Relaxed structures: Sc3Au on amorphous HfO2

The learned potential PET-MAD made the oxide and the electrode by melting and quenching. DFT then relaxed the atoms toward forces of 0.1 eV/Å.

A periodic stack of oxide and electrode (Au13Hf42O84Sc40), relaxed in r2SCAN:
179
Lattice="10.5 0 0 0 10.5 0 0 0 25.3886" pbc="T T T"
O 9.768 0.145 0.003
O 6.916 0.756 0.073
O 1.304 6.113 0.11
O 4 3.51 0.205
Hf 8.351 5.386 0.154
Hf 3.016 1.679 0.258
Hf 6.381 2.801 0.731
O 8.343 3.416 0.827
O 4.295 8.477 0.871
Hf 5.651 6.731 1.04
O 9.576 8.235 1.034
Hf 5.458 10.172 0.992
O 3.701 5.995 1.198
O 6.893 8.703 1.16
O 1.774 8.288 1.403
O 9.809 5.358 1.519
O 2.352 0.262 1.595
O 4.889 1.6 1.68
Hf 0.07 3.46 1.726
Hf 0.26 9.864 1.651
O 2.122 2.757 1.83
O 7.446 6.169 2.023
Hf 0.769 6.639 2.154
O 10.484 1.466 2.312
O 5.66 4.164 2.274
Hf 3.528 4.29 2.346
O 1.432 4.821 2.748
Hf 8.131 8.095 2.69
O 8.888 10.038 2.725
O 7.224 2.079 2.779
O 5.157 7.312 2.988
O 5.259 10.001 2.987
Hf 3.554 8.688 3.116
Hf 1.993 1.28 3.435
Hf 7.331 4.249 3.478
O 9.893 7.449 3.507
O 9.302 3.472 3.64
O 0.975 9.836 3.594
Hf 8.955 1.225 3.827
Hf 5.515 1.399 3.842
O 3.635 2.617 3.848
O 2.006 7.359 3.84
O 3.867 5.247 4.143
O 3.283 10.481 4.319
O 7.217 8.437 4.401
O 0.662 1.979 4.805
O 6.123 3.346 4.794
O 7.333 5.763 4.785
O 7.205 0.722 4.896
Hf 5.684 6.953 4.98
Hf 0.338 8.457 5.035
O 4.122 8.264 5.149
Hf 0.14 3.96 5.424
O 9.622 10.326 5.377
Hf 4.276 3.658 5.637
Hf 2.569 6.246 5.572
O 4.705 1.527 5.908
O 2.229 4.167 5.982
Hf 7.73 9.555 6.057
O 8.894 4.355 6.297
O 4.684 5.628 6.343
Hf 3.813 10.105 6.307
O 1.812 8.149 6.376
O 9.304 8.102 6.496
Hf 8.389 6.241 6.729
O 6.676 7.584 6.694
Sc 0.185 1.061 6.765
O 5.829 9.996 6.854
O 2.134 0.469 7.048
Sc 6.174 1.542 7.474
Sc 1.879 3.796 8.033
Sc 9.245 3.494 8.148
Sc 5.007 5.562 8.359
Sc 2.211 7.769 8.356
Sc 6.16 8.684 8.485
Sc 9.593 8.381 8.628
Au 0.209 5.826 8.88
Sc 2.165 0.413 9.102
Au 7.734 6.314 9.461
Sc 8.57 0.644 9.654
Sc 4.219 2.792 9.818
Au 5.716 0.49 9.999
Sc 7.2 3.797 10.62
Sc 2.542 5.541 10.565
Sc 0.633 2.692 10.841
Sc 4.089 8.922 10.824
Au 5.305 6.184 11.092
Sc 0.913 8.923 11.226
Sc 9.824 5.926 11.425
Sc 7.38 8.428 11.584
Au 9.817 0.611 12.291
Sc 3.024 1.046 12.357
Sc 6.597 1.189 12.427
Sc 4.51 3.911 12.786
Au 1.735 4.252 12.873
Sc 7.154 5.664 13.25
Sc 3.429 7.012 13.178
Sc 9.252 3.206 13.349
Au 9.55 8.094 13.325
Sc 1.306 9.513 14.28
Sc 0.539 6.019 14.464
Sc 5.088 9.54 14.5
Sc 8.685 0.149 14.824
Au 4.062 1.661 14.835
Sc 1.41 2.443 15.147
Sc 6.49 2.935 15.077
Au 5.506 6.744 15.153
Sc 3.484 4.876 15.727
Sc 8.193 7.386 15.667
Au 8.792 4.582 15.821
Au 2.93 7.786 15.861
Au 6.488 0.452 16.549
Au 0.227 0.388 16.721
Sc 2.912 0.027 16.801
Sc 0.487 8.024 17.122
Sc 6.442 5.173 17.276
Sc 0.609 4.587 17.376
Sc 5.475 8.526 17.545
Sc 4.739 2.505 17.757
Sc 8.362 2.462 17.756
Sc 8.677 9.813 18.192
O 0.217 6.357 18.32
O 6.53 3.361 18.415
O 3.044 1.138 18.515
Hf 8.495 6.757 18.837
O 7.2 8.396 18.811
Hf 1.051 1.916 18.95
O 6.573 5.825 19.319
O 1.358 3.977 19.395
O 4.938 9.591 19.357
O 9.556 1.955 19.548
O 4.402 2.876 19.927
Hf 4.074 0.711 20.243
Hf 0.718 6.022 20.237
Hf 5.995 4.217 20.302
O 9.207 5.463 20.375
O 8.548 10.027 20.381
Hf 6.513 9.126 20.543
O 2.764 5.964 20.594
O 2.149 1.784 20.93
O 2.841 9.545 20.949
O 7.494 3.196 21.09
Hf 8.443 1.408 21.2
Hf 2.73 3.806 21.172
O 6.346 0.587 21.254
O 0.919 7.665 21.457
O 7.785 7.838 21.533
Hf 9.712 8.765 21.585
O 5.099 7.911 21.654
O 4.614 4.507 21.829
Hf 3.028 7.615 21.777
O 0.725 4.718 21.91
Hf 8.848 4.534 22.066
O 0.194 0.118 22.264
O 4.136 0.935 22.337
O 9.604 2.694 22.438
O 7.005 5.325 22.531
Hf 2.285 0.102 22.58
Hf 6.491 7.23 23.044
O 8.216 0.702 23.181
O 2.74 3.637 23.277
O 2.588 6.263 23.348
Hf 5.961 0.754 23.396
O 9.386 8.487 23.494
O 2.668 8.828 23.549
O 6.466 9.248 23.758
Hf 10.158 1.41 23.899
Hf 4.748 4.427 23.866
Hf 1.134 4.833 23.907
O 9.526 5.216 23.88
O 5.938 2.73 23.959
O 1.667 1.092 24.252
O 4.874 6.619 24.311
O 4.367 0.44 24.798
O 7.499 7.098 24.822
Hf 8.291 9.234 24.903
O 0.393 3.181 25.08
Hf 2.859 7.401 25.092
O 6.326 4.833 25.335

A periodic stack of oxide and electrode (Au13Hf42O84Sc40), relaxed in r2SCAN:
179
Lattice="10.5 0 0 0 10.5 0 0 0 24.9448" pbc="T T T"
O 4.545 9.397 0.018
O 5.259 3.706 0.073
Hf 1.01 0.298 0.33
O 9.332 7.408 0.264
O 7.141 9.258 0.386
O 6.83 5.598 0.477
Hf 4.594 5.64 0.583
O 9.449 10.434 0.579
Hf 0.895 7.134 0.797
O 2.998 7.217 0.757
Hf 7.405 7.446 1.029
Hf 3.676 2.758 1.096
Hf 7.74 3.806 1.087
O 5.136 1.241 1.151
O 1.734 3.335 1.708
O 2.36 9.899 1.72
O 9.58 3.17 1.812
O 5.46 7.192 1.94
Hf 4 8.773 1.924
O 7.31 2.117 2.09
O 0.336 5.675 2.248
O 0.604 0.904 2.339
O 4.202 4.566 2.263
O 0.271 8.241 2.397
Hf 9.064 1.012 2.451
O 7.378 4.761 2.994
O 8.039 7.436 2.973
O 3.867 2.178 3.113
O 7.501 10.393 3.107
Hf 5.805 1.268 3.162
O 4.798 10.018 3.216
Hf 0.436 3.646 3.273
Hf 1.252 9.733 3.468
Hf 9.887 6.888 3.725
O 3.142 8.178 3.725
Hf 6.261 6.364 3.87
O 9.164 2.361 4.11
Hf 3.923 3.87 4.218
O 9.852 10.209 4.279
O 2.046 4.756 4.419
O 5.915 2.973 4.566
O 9.838 4.975 4.564
O 4.478 5.807 4.621
O 6.025 8.184 4.749
O 0.863 7.815 4.844
Hf 7.946 3.879 4.937
Hf 7.665 9.421 4.852
O 2.478 10.489 4.869
Hf 2.626 6.66 5.137
O 6.069 0.334 5.201
O 0.965 2.54 5.173
Hf 4.307 9.424 5.215
O 7.159 5.659 5.508
O 8.837 7.783 5.472
Hf 9.661 1.545 5.999
O 3.794 2.965 6.185
Hf 2.297 1.466 6.431
O 7.677 2.361 6.387
Sc 0.518 4.408 6.404
Sc 10.354 8.925 6.388
Hf 5.627 1.909 6.517
O 3.323 8.045 6.457
O 8.545 10.259 6.502
O 4.098 0.379 6.737
O 0.644 0.322 6.865
Sc 7.973 6.664 7.092
Sc 3.385 3.879 8.22
Sc 8.276 3.154 8.29
Sc 2.54 7.14 8.264
Sc 7.845 10.147 8.449
Sc 4.321 10.147 8.645
Au 6.031 7.993 8.676
Au 9.7 5.537 8.88
Sc 0.502 0.486 8.97
Au 10.216 8.321 8.977
Au 5.904 1.863 9.217
Sc 0.656 3.401 9.506
Sc 5.895 5.159 9.488
Sc 7.965 7.362 10.419
Au 2.199 9.248 10.373
Sc 3.138 1.712 10.581
Au 8.549 1.654 10.789
Sc 4.421 7.617 10.94
Sc 0.695 6.779 11.254
Sc 6.33 10.329 11.27
Sc 2.956 4.618 11.448
Sc 9.75 9.655 11.641
Sc 5.885 3.058 11.722
Sc 8.781 4.417 11.7
Au 6.157 5.828 12.329
Sc 0.33 1.979 12.422
Sc 2.794 10.099 12.891
Au 5.098 1.115 13.52
Au 2.752 2.671 13.476
Sc 8.609 7.223 13.489
Sc 7.784 1.611 13.642
Au 0.858 8.287 13.716
Sc 3.334 6.849 13.788
Sc 0.808 4.683 13.964
Sc 6.096 9.051 14.262
Sc 4.867 4.207 14.403
Sc 8.004 4.676 15.015
Sc 9.426 9.882 14.976
Au 9.787 2.536 15.279
Au 3.643 9.512 15.447
Au 5.896 6.548 15.73
Sc 1.45 0.853 15.934
Sc 0.437 6.928 16.062
Sc 4.544 1.659 16.309
Sc 2.53 3.921 16.772
Sc 3.475 7.199 16.915
Sc 8.008 7.982 16.952
Sc 7.81 1.324 17.052
Sc 5.321 4.359 17.514
Sc 10.143 4.153 17.694
O 1.569 7.656 17.69
Sc 5.434 9.524 17.677
O 1.088 0.506 17.902
O 4.064 2.737 18.212
O 3.553 5.53 18.18
Hf 0.433 9.185 18.535
O 1.4 3.49 18.663
O 9.028 8.111 18.694
O 4.29 8.179 18.872
O 7.698 1.247 19.024
Hf 2.445 1.563 18.966
Hf 1.642 6.017 19.016
O 6.347 3.829 19.183
Hf 5.477 6.524 19.328
Hf 5.654 1.816 19.384
O 9.29 3.623 19.406
Hf 7.883 9.785 19.61
O 5.855 10.187 19.776
O 2.09 9.686 19.947
O 0.657 7.524 20.109
O 7.293 6.055 20.241
O 9.95 9.803 20.308
Hf 9.148 7.126 20.494
Hf 4.067 9.556 20.507
O 3.923 1.211 20.575
Hf 0.411 3.637 20.749
Hf 7.769 4.012 20.663
O 1.872 5.084 20.813
O 1.52 1.925 20.851
O 4.547 5.933 21.105
O 7.596 8.385 21.08
O 6.576 2.466 21.325
O 9.488 5.312 21.558
Hf 0.895 9.106 21.662
O 9.264 2.763 21.793
Hf 6.065 7.044 22.049
O 4.855 8.723 22.219
O 4.017 3.565 22.321
O 2.246 7.404 22.31
Hf 2.895 1.824 22.454
Hf 2.946 5.349 22.471
O 9.838 7.819 22.454
O 2.626 10.112 22.483
O 7.015 4.871 22.589
O 1.476 3.585 22.822
Hf 5.864 3.204 23.049
O 10.286 10.409 22.995
O 7.64 0.039 23.164
O 4.87 1.312 23.227
Hf 9.023 1.609 23.301
Hf 9.036 5.933 23.455
O 4.509 6.555 23.632
O 7.518 7.384 23.583
Hf 3.32 8.417 23.653
Hf 8.863 9.107 23.869
O 0.594 5.838 24.183
O 7.331 2.281 24.344
Hf 5.996 0.312 24.518
O 0.032 2.02 24.52
O 9.156 4.279 24.546
O 1.288 8.849 24.53
O 2.536 1.658 24.616
O 2.914 4.611 24.721
Hf 0.861 3.849 24.802

A periodic stack of oxide and electrode (Au13Hf42O84Sc40), relaxed in r2SCAN:
179
Lattice="10.5 0 0 0 10.5 0 0 0 25.3039" pbc="T T T"
Hf 8.47 4.535 0.129
Hf 5.725 1.579 0.195
O 1.967 10.421 0.35
Hf 5.846 6.559 0.35
Hf 8.689 9.191 0.375
O 2.176 7.563 0.748
O 4.564 10.469 0.817
O 10.085 7.814 1.022
O 7.026 8.205 0.962
O 7.126 0.259 1.178
O 1.843 4.923 1.155
O 0.821 1.98 1.429
O 3.739 2.49 1.387
O 4.473 5.194 1.475
O 7.225 5.459 1.496
O 4.491 7.844 1.459
O 6.353 2.514 1.943
O 9.634 4.542 1.864
Hf 2.614 0.745 2.099
Hf 2.952 6.435 2.239
O 9.255 9.95 2.22
Hf 5.809 9.374 2.321
Hf 0.939 3.694 2.479
Hf 8.125 1.156 2.821
Hf 4.841 3.565 2.828
Hf 10.46 8.32 2.973
O 1.394 9.835 3.107
O 4.054 10.125 3.228
O 1.175 6.712 3.253
O 2.797 4.382 3.402
Hf 8.2 5.103 3.351
O 8.463 3.068 3.588
O 1.835 1.824 3.728
O 8.899 7.047 3.692
O 6.828 0.191 3.852
O 6.163 4.854 3.859
O 5.771 8.099 3.93
O 3.495 7.026 4.159
O 0.483 4.08 4.46
O 4.538 2.578 4.56
O 9.329 1.027 4.687
Hf 0.826 0.25 4.908
Hf 3.989 8.944 4.888
O 10.262 8.994 4.922
Hf 1.863 5.82 5.132
Hf 5.397 6.302 5.104
Hf 2.489 3.18 5.314
Hf 9.46 3.008 5.498
O 8.594 5.007 5.453
O 3.829 4.941 5.643
Hf 9.02 7.449 5.715
O 2.57 10.082 5.808
Hf 7.238 0.436 6.002
O 5.398 9.91 6.058
O 0.814 1.997 6.16
O 7.484 2.538 6.189
O 0.287 6.649 6.156
Hf 5.536 3.167 6.278
O 4.456 7.547 6.531
O 8.137 9.153 6.568
O 5.915 5.086 6.813
O 1.689 4.439 6.94
Sc 3.981 0.647 7.029
O 3.669 2.724 7.189
Sc 6.294 8.299 7.237
Sc 7.802 5.184 7.448
Sc 3.709 5.182 7.687
Sc 0.705 5.984 8.009
Sc 0.99 2.762 8.119
Sc 3.281 8.021 8.344
Sc 7.782 2.13 8.573
Sc 8.845 9.658 8.601
Sc 4.188 2.622 9.423
Au 8.7 6.935 9.389
Sc 5.696 10.319 9.612
Sc 2.431 0.018 10.148
Au 10.299 1.198 10.135
Sc 5.995 7.264 10.132
Sc 9.616 4.288 10.267
Sc 3.111 5.663 10.657
Sc 0.619 7.844 10.685
Sc 6.549 4.244 11.012
Sc 1.72 2.841 11.479
Sc 8.057 1.419 11.654
Sc 3.682 8.368 12.134
Sc 4.694 1.209 12.199
Sc 8.7 6.559 12.289
Au 0.979 5.512 12.386
Au 4.147 3.821 12.487
Sc 0.416 0.066 12.757
Au 5.77 6.41 12.76
Sc 6.852 9.058 12.839
Sc 9.561 3.772 13.646
Sc 1.256 7.724 14.025
Au 2.905 10.453 13.962
Au 9.254 8.716 14.208
Sc 6.306 3.252 14.253
Au 5.834 0.37 14.519
Sc 3.528 5.656 14.46
Sc 2.648 2.666 14.68
Sc 8.525 0.79 14.895
Sc 4.427 8.443 15.126
Sc 7.277 6.326 15.279
Au 0.875 5.25 15.502
Au 0.112 2.393 15.746
Sc 1.068 10.42 15.994
Au 8.182 3.945 16.375
Sc 9.995 7.562 16.618
Au 4.997 6.42 16.842
Sc 4.228 0.454 16.91
Sc 7.088 9.114 16.904
Au 6.722 1.404 17.03
Sc 5.448 3.763 17.429
Sc 2.438 6.764 17.573
O 2.124 0.411 17.753
Sc 0.075 3.991 17.983
Sc 9.21 1.294 18.235
O 0.412 7.449 18.436
Hf 7.048 6.386 18.599
O 3.029 8.396 18.773
O 7.145 8.526 18.946
Hf 1.192 9.359 18.895
O 4.354 0.406 19.021
O 4.118 3.269 19.072
Hf 2.698 1.752 19.308
O 0.601 2.349 19.268
Hf 4.924 8.81 19.338
O 6.41 4.439 19.358
O 9.557 5.064 19.479
O 2.25 5.653 19.548
O 9.865 10.269 19.639
O 7.994 1.912 19.764
Hf 5.885 1.61 19.95
Hf 4.242 5.177 19.906
O 5.413 6.861 19.901
Hf 0.436 6.458 20.254
Hf 8.146 3.835 20.368
O 1.864 0.243 20.459
Hf 8.25 9.366 20.611
O 9.109 7.548 20.797
O 6.315 10.259 20.762
O 1.22 8.22 20.855
O 4.106 1.707 21.116
Hf 0.151 1.367 21.325
O 4.203 8.882 21.355
O 1.643 2.868 21.746
O 4.526 4.589 21.736
O 6.75 2.707 21.836
O 7.509 5.241 21.802
O 8.897 0.358 21.935
O 9.42 3.115 21.858
Hf 2.368 9.327 22.007
O 10.453 5.73 22.069
O 7.325 8.406 22.364
Hf 8.623 6.768 22.688
Hf 5.675 9.51 22.741
Hf 3.159 1.827 22.802
O 1.388 0.489 22.892
Hf 6.042 4.341 22.969
Hf 0.46 3.972 23.155
Hf 8.342 1.775 23.283
O 3.802 10.4 23.422
O 2.036 8.262 23.668
O 6.544 0.562 23.816
O 1.905 5.345 23.943
O 9.582 8.116 23.939
O 4.521 2.736 24.06
O 7.268 5.914 24.225
O 5.112 8.187 24.21
O 1.923 2.798 24.3
O 4.78 5.348 24.338
O 9.806 5.539 24.377
O 9.702 3.001 24.636
O 7.112 3.141 24.579
O 9.239 0.41 24.731
Hf 0.726 7.032 24.694
Hf 0.558 1.265 24.773
Hf 3.234 4.266 25.068
Hf 3.439 8.958 25.129
